Relaxed structures: amorphous Si68Ca32 oxynitride with 54% N

A learned potential made each cell by melting and quenching, and DFT then relaxed it at 0 K.

A cell of the glass, with its volume free (Ca13N30O26Si29), relaxed in r2SCAN+rVV10:
98
Lattice="10.8038 0 0 0 10.8038 0 0 0 10.8038" pbc="T T T"
Si 10.797 5.383 0.072
Si 2.855 0.915 0.237
N 1.179 1.202 0.313
O 6.573 1.721 0.282
O 3.604 2.378 0.452
O 2.737 7.239 0.611
O 6.728 8.822 0.71
O 8.83 0.026 1.147
Si 3.948 3.853 1.08
Si 7.274 7.352 1.054
Ca 4.533 8.438 1.184
Ca 8.968 2.475 1.309
N 3.431 10.465 1.277
N 7.937 4.732 1.532
Ca 0.843 7.866 1.62
O 0.268 5.463 1.724
Si 6.137 2.15 1.848
N 5.464 3.7 1.802
Si 1.031 0.732 1.929
N 5.949 6.656 1.948
N 2.864 4.167 2.342
Si 6.462 5.015 2.327
O 8.623 7.539 2.273
N 0.525 9.935 2.273
Si 9.717 10.564 2.457
O 5.142 1.109 2.576
N 10.43 1.399 2.659
Si 3.726 0.36 2.807
Si 1.495 5.057 2.844
O 7.364 1.974 2.854
N 2.321 1.32 3.003
Ca 9.296 5.542 3.425
Si 2.566 2.92 3.623
O 9.222 3.427 3.67
N 1.566 6.507 3.664
N 1 3.708 3.804
Si 5.913 6.986 3.75
Si 8.429 8.329 3.819
Si 10.519 2.538 3.888
N 9.075 9.879 3.88
N 6.555 5.379 4.031
Ca 6.815 0.006 4.118
N 4.297 7.619 4.13
N 6.815 8.344 4.193
N 4.224 10.648 4.51
Si 2.726 7.069 4.708
Ca 0.771 10.321 4.719
N 3.496 2.781 5.006
Ca 7.495 3.452 4.981
O 9.295 7.391 5.108
O 2.383 8.697 5.151
Si 4.048 9.044 5.174
N 0.135 1.779 5.302
Si 4.34 1.427 5.56
O 9.595 4.895 5.853
N 5.922 1.979 6.001
Ca 0.784 3.753 6.163
N 3.04 6.327 6.268
O 8.537 1.625 6.371
Si 9.616 6.343 6.508
Si 10.146 1.259 6.642
N 6.871 10.335 6.662
N 4.578 8.647 6.796
Ca 8.786 9.129 6.791
O 10.506 10.48 6.757
O 3.612 0.863 6.953
Si 7.066 1.161 6.98
Ca 4.439 4.045 7.079
Si 4.248 7.03 7.443
N 0.263 6.748 7.491
Si 1.889 6.097 7.595
Si 5.812 9.487 7.629
O 1.961 4.463 7.831
N 5.652 6.161 7.834
N 8.614 6.768 7.853
O 10.74 1.926 7.999
Si 4.214 0.977 8.475
O 7.34 1.466 8.615
Si 7.016 6.839 8.618
O 6.701 8.489 8.595
N 3.004 6.801 8.728
N 4.894 2.458 8.817
Si 9.98 7.491 8.846
O 5.185 10.483 8.782
N 9.698 9.097 9.047
Ca 0.565 10.597 8.975
O 2.913 0.604 9.403
Ca 1.022 3.036 9.512
Si 6.382 2.45 9.569
O 7.106 3.888 9.727
Ca 7.811 10.161 10.14
Si 2.886 6.107 10.295
N 7.533 6.488 10.308
O 10.519 6.908 10.348
N 9.71 4.267 10.352
O 1.528 5.115 10.354
Si 8.085 4.852 10.655
O 4.005 4.991 10.706

A cell of the glass, with its volume free (Ca14N30O25Si28), relaxed in r2SCAN+rVV10:
97
Lattice="10.8421 0 0 0 10.8421 0 0 0 10.8421" pbc="T T T"
O 1.062 0.292 0.082
O 4.862 1.737 0.062
Si 8.14 2.206 0.324
N 2.356 2.899 0.419
Si 4.017 3.195 0.495
N 7.388 0.541 0.608
Ca 10.644 7.055 0.588
O 6.136 7.552 0.69
N 8.754 8.842 0.839
O 4.784 10.075 0.8
Si 5.691 0.531 0.865
N 9.74 1.881 0.876
N 7.398 3.325 1.306
O 1.8 8.184 1.288
O 10.639 5.096 1.924
Ca 0.676 3.045 2.054
N 4.64 3.419 2.168
Ca 1.295 10.455 2.225
Si 6.03 7.243 2.287
Si 6.356 3.986 2.37
O 5.72 1 2.486
O 4.331 7.458 2.626
Si 2.558 7.713 2.633
Si 8.778 8.62 2.575
O 3.144 0.909 2.725
N 6.326 5.632 2.652
Ca 8.173 1.38 2.859
Si 4.347 1.901 2.983
N 9.742 7.332 2.963
N 7.151 8.29 3.131
O 9.588 10.007 3.15
Si 10.838 6.128 3.151
N 1.803 6.284 3.222
Ca 4.678 9.798 3.151
O 2.537 9.03 3.607
O 6.878 3.394 3.922
Ca 4.3 5.42 3.864
N 0.359 1.181 4.023
N 1.975 3.475 4.014
Ca 7.966 6.173 4.348
O 4.761 2.018 4.543
Si 1.648 5.023 4.476
Si 10.109 0.01 4.598
N 10.808 5.381 4.762
N 8.492 0.5 4.963
Si 1.385 2.203 4.968
Si 5.894 2.945 5.158
O 5.365 9.48 5.215
O 2.763 5.592 5.512
Ca 7.659 9.097 5.488
N 5.731 6.715 5.708
O 10.769 9.888 5.719
Ca 2.322 9.953 5.709
O 2.664 1.363 5.756
O 5.152 4.193 5.825
Si 5.055 8.23 6.201
O 6.705 2.195 6.304
Si 10.471 6.133 6.267
N 9.222 7.251 6.254
Si 8.049 1.221 6.368
N 0.881 2.662 6.588
N 3.433 8.17 6.622
Si 2.794 6.653 6.789
Si 5.432 5.5 6.856
N 1.111 6.719 7.131
Si 2.157 1.741 7.332
N 9.198 2.038 7.313
O 6.182 8.596 7.434
N 10.241 4.852 7.647
N 7.571 0.152 7.657
Si 10.487 3.096 7.658
N 3.938 5.707 7.735
Ca 10.646 8.918 7.726
O 6.568 5.032 7.902
O 1.995 0.251 7.967
Ca 8.27 6.442 8.109
Si 6.439 9.895 8.393
N 3.016 2.791 8.458
Si 0.588 5.825 8.535
Ca 5.484 2.161 8.586
Si 8.52 1.252 8.673
O 5.143 10.752 8.779
Si 3.467 4.583 8.89
N 0.234 2.501 9.271
N 1.782 4.915 9.344
O 10.631 7.041 9.269
N 7.728 2.462 9.549
N 9.503 0.145 9.612
N 7.379 9.172 9.643
Si 1.725 3.188 9.739
Ca 3.167 10.744 9.986
N 4.57 4.272 10.14
Ca 6.833 4.687 10.217
O 8.148 6.5 10.331
Si 10.654 1.194 10.446
Si 8.352 10.192 10.665
Si 7.53 7.901 10.783

A cell of the glass, with its volume free (Ca13N30O26Si29), relaxed in r2SCAN+rVV10:
98
Lattice="10.7361 0 0 0 10.7361 0 0 0 10.7361" pbc="T T T"
Si 4.103 0.561 0.127
Si 6.778 1.234 0.168
N 5.197 1.972 0.176
N 10.005 9.123 0.211
N 4.904 9.801 0.178
O 7.775 2.412 0.567
N 5.429 4.776 0.662
O 0.749 0.433 0.851
N 2.528 4.963 1.025
N 0.214 6.465 1.076
Si 0.14 8.189 1.546
O 7.86 8.266 1.463
O 3.241 0.615 1.563
Ca 9.826 2.393 1.56
O 6.859 0.319 1.717
Si 4.16 5.235 1.691
N 4.063 6.939 1.883
N 1.77 8.856 1.871
Si 1.826 10.609 1.953
Si 1.247 5.43 2.066
Ca 6.255 3.212 2.215
Ca 5.534 8.754 2.231
O 0.481 4.065 2.521
Ca 9.12 5.453 2.678
Si 2.9 7.666 2.888
N 4.244 4.101 2.971
N 10.005 8.078 3.037
Si 8.271 8.157 3.086
Si 7.486 0.32 3.247
O 8.97 1.07 3.246
O 8.299 3.544 3.17
O 1.418 0.572 3.336
Ca 2.428 2.644 3.341
N 1.65 6.548 3.324
N 7.414 6.774 3.51
N 7.564 9.514 3.917
N 3.732 8.543 4.058
Si 8.46 2.36 4.243
N 6.81 1.584 4.294
Si 0.29 7.186 4.25
Si 4.23 4.549 4.571
N 10.114 5.875 4.76
O 3.872 1.476 4.949
N 4.953 6.019 4.934
Si 6.577 6.539 4.95
Ca 2.076 9.871 4.943
O 2.753 4.341 5.208
Si 5.47 1.923 5.357
O 9.526 2.571 5.395
O 5.345 3.562 5.421
Si 4.4 7.642 5.377
O 0.772 8.176 5.412
N 6.083 8.047 5.678
Si 7.43 9.091 5.746
O 8.707 8.007 5.939
O 7.571 5.659 5.998
Si 9.097 6.399 6.006
Ca 0.565 4.078 6.179
Si 3.506 1.275 6.671
N 3.435 7.396 6.725
N 7.657 10.359 6.767
N 5.28 1.221 6.91
N 2.563 10.656 6.925
Ca 9.612 0.974 7.076
N 2.675 2.615 7.31
O 9.839 5.869 7.335
Ca 4.129 4.83 7.43
Ca 1.086 7.359 7.521
O 7.736 2.08 7.565
Si 6.796 0.78 7.665
Ca 8.117 4.144 7.817
O 10.209 3.023 7.966
Si 3.941 8.024 8.195
O 5.21 9.094 8.265
Si 2.277 10.288 8.529
O 0.586 10.489 8.847
O 6.104 4.134 8.934
N 2.537 8.699 8.935
Si 2.666 2.38 8.973
O 4.39 6.738 9.135
N 6.81 0.345 9.401
N 1.156 5.666 9.407
N 3.082 0.78 9.499
Si 10.471 2.855 9.516
N 3.563 3.773 9.543
Si 5.961 9.604 9.619
O 7.182 8.497 9.844
Ca 6.421 6.221 9.92
O 9.818 1.357 10.034
N 1.334 2.892 9.98
N 8.901 6.601 10.083
Si 5.143 3.629 10.184
Si 2.1 4.448 10.184
Si 10.372 5.783 10.254
Si 10.621 10.642 10.317
O 9.827 4.124 10.415
Ca 2.759 7.335 10.683
Si 8.556 8.132 10.676

A cell of the glass, with its volume free (Ca14N30O25Si28), relaxed in r2SCAN+rVV10:
97
Lattice="10.684 0 0 0 10.684 0 0 0 10.684" pbc="T T T"
Si 0.955 1.219 0.117
Si 3.704 5.774 0.202
Ca 3.951 1.529 0.575
N 10.501 6.67 0.696
Si 8.924 2.522 0.794
O 5.193 5.352 0.896
N 6.981 8.382 0.926
O 7.8 1.372 0.972
Ca 8.084 6.109 1.083
Si 5.614 9.323 1.137
O 1.18 4.139 1.399
Si 0.937 5.793 1.524
N 2.602 6.427 1.515
O 5.676 2.781 1.553
N 1.324 1.283 1.805
Si 5.652 4.363 2.149
Ca 9.984 8.745 2.062
N 5.956 0.027 2.245
Si 6.76 1.518 2.228
N 9.647 2.833 2.309
Si 0.666 2.864 2.38
N 4.559 8.593 2.36
N 1.836 9.119 2.47
O 7.006 5.031 2.623
Si 3.021 7.822 2.651
Si 1.989 0.091 2.937
O 0.415 5.856 3.102
N 3.644 0.564 3.415
O 4.659 4.473 3.405
O 8.709 7.028 3.401
Si 4.895 10.005 3.415
N 7.346 2.219 3.62
Ca 2.462 4.776 3.725
O 9.987 10.077 3.755
Si 8.928 2.823 3.912
O 1.056 3.119 3.86
Ca 5.841 6.789 3.889
Si 9.805 6.019 4.129
N 3.092 7.134 4.172
N 1.544 0.504 4.624
N 9.193 4.449 4.658
Si 3.094 1.266 4.922
Ca 5.71 3.031 4.92
N 5.377 9.391 4.893
Si 10.527 0.345 4.968
Ca 1.346 8.642 5.034
O 3.184 2.916 5.062
Ca 8.707 8.666 5.109
N 9.491 1.667 5.197
O 10.435 6.996 5.286
O 6.813 5.116 5.624
Si 3.197 6.702 5.777
N 2.397 5.249 6.086
O 4.808 6.456 6.139
N 4.347 1.081 6.159
Si 8.347 4.549 6.169
O 10.532 9.932 6.186
Si 5.466 10.429 6.191
N 7.084 0.268 6.452
Si 8.342 1.497 6.505
Si 3.092 3.831 6.477
O 2.624 7.825 6.79
N 7.919 3.065 6.906
Si 5.735 5.274 6.877
N 4.817 3.818 7.003
N 7.963 8.35 7.231
N 8.986 5.589 7.339
Ca 0.636 6.206 7.368
Si 4.336 2.123 7.632
N 2.689 2.731 7.729
O 5.033 9.848 7.718
Si 7.802 9.97 7.71
O 9.002 0.588 7.798
Si 7.956 6.78 8.037
N 6.393 5.961 8.236
Ca 4.744 7.711 8.176
Ca 0.073 9.961 8.411
Ca 9.502 3.628 8.725
O 0.881 4.392 8.828
N 5.144 1.58 8.991
O 0.611 7.803 8.983
Si 2.23 3.596 9.205
Si 5.491 10.583 9.206
N 7.111 9.984 9.274
Ca 5.957 3.917 9.62
N 8.459 7.189 9.617
N 3.497 4.38 9.979
O 3.855 7.109 10.01
Si 10.084 7.636 10.062
O 1.392 10.566 10.071
O 1.999 2.301 10.199
Si 7.935 8.829 10.304
O 10.149 1.897 10.514
N 9.588 9.235 10.534
N 4.645 9.969 10.535
O 8.278 3.772 10.645
Ca 2.399 8.664 10.587

A cell of the glass, with its volume free (Ca13N30O26Si29), relaxed in r2SCAN+rVV10:
98
Lattice="10.8336 0 0 0 10.8336 0 0 0 10.8336" pbc="T T T"
N 6.598 5.424 0.115
N 1.612 4.707 0.205
O 10.276 7.125 0.173
Si 7.66 9.082 0.167
Si 5.092 4.72 0.287
N 0.295 2.219 0.434
N 6.015 9.307 0.374
O 0.18 9.678 0.355
Si 0.327 3.821 0.828
N 1.98 7.535 0.824
O 5.397 3.239 1.093
Si 0.442 8.098 1.113
Ca 4.354 0.909 1.221
N 4.054 5.677 1.24
Si 2.324 5.959 1.267
Ca 8.418 6.242 1.536
O 8.49 8.961 1.542
N 9.841 4.295 1.691
Ca 0.198 0.278 2.168
O 8.823 1.819 2.476
O 2.258 0.824 2.74
Si 5.841 3.317 2.664
N 0.033 8.276 2.707
O 7.359 3.984 2.765
Ca 6.055 8.442 2.781
Si 8.955 3.502 2.906
Si 3.932 5.578 2.947
N 2.215 5.546 2.99
Si 9.252 8.711 3.106
N 4.494 10.219 3.115
N 5.531 1.898 3.364
O 4.797 4.299 3.469
O 7.031 10.608 3.498
N 8.166 7.548 3.649
Si 8.408 0.679 3.667
O 4.607 6.847 3.739
Si 3.013 10.625 3.688
N 9.521 10.312 3.767
Si 5.568 0.387 4.008
Ca 1.627 7.531 4.345
N 9.586 3.791 4.422
Ca 1.139 3.865 4.464
O 8.091 1.655 4.965
N 2.445 9.997 5.081
Si 5.01 6.743 5.431
O 5.512 0.278 5.599
Ca 5.706 3.187 5.615
O 5.935 5.445 5.625
Ca 8.094 6.318 5.607
O 5.947 8.08 5.58
Si 9.044 2.82 5.703
Ca 7.7 9.531 5.708
O 1.926 1.872 5.855
O 1.212 5.397 5.982
Si 1.752 0.163 6.236
N 3.527 6.969 6.175
O 9.438 8.151 6.3
O 7.932 3.745 6.625
N 10.253 2.33 6.715
Ca 4.448 9.41 6.692
N 0.237 10.403 6.691
Si 2.179 6.337 6.922
O 1.245 7.836 6.965
Si 10.686 8.739 7.103
Si 2.669 2.225 7.338
N 4.13 2.986 7.261
N 8.513 0.236 7.397
Si 10.082 0.825 7.413
N 2.738 0.509 7.649
Ca 10.823 4.395 7.844
Si 7.668 4.024 8.266
O 7.127 5.566 8.298
N 6.252 9.68 8.364
N 2.134 5.724 8.495
O 9.79 6.163 8.453
Si 7.634 10.469 8.6
O 6.471 2.986 8.723
N 1.774 2.908 8.779
Si 4.836 2.882 8.783
N 10.407 8.738 8.84
N 10.689 0.765 9.106
O 8.947 3.611 9.127
Si 3.401 0.21 9.18
O 5.371 7.327 9.328
Ca 2.105 7.901 9.395
N 3.767 9.459 9.369
O 4.59 1.362 9.488
Si 2.494 4.431 9.477
Si 9.598 7.316 9.488
Si 6.731 6.464 9.644
Si 5.35 8.965 9.657
N 4.164 4.096 9.805
Si 10.194 10.12 9.813
Si 1.086 1.694 9.861
N 7.981 7.632 10.011
N 8.472 10.404 10.142
O 2.333 0.719 10.367
Ca 8.762 2.124 10.686
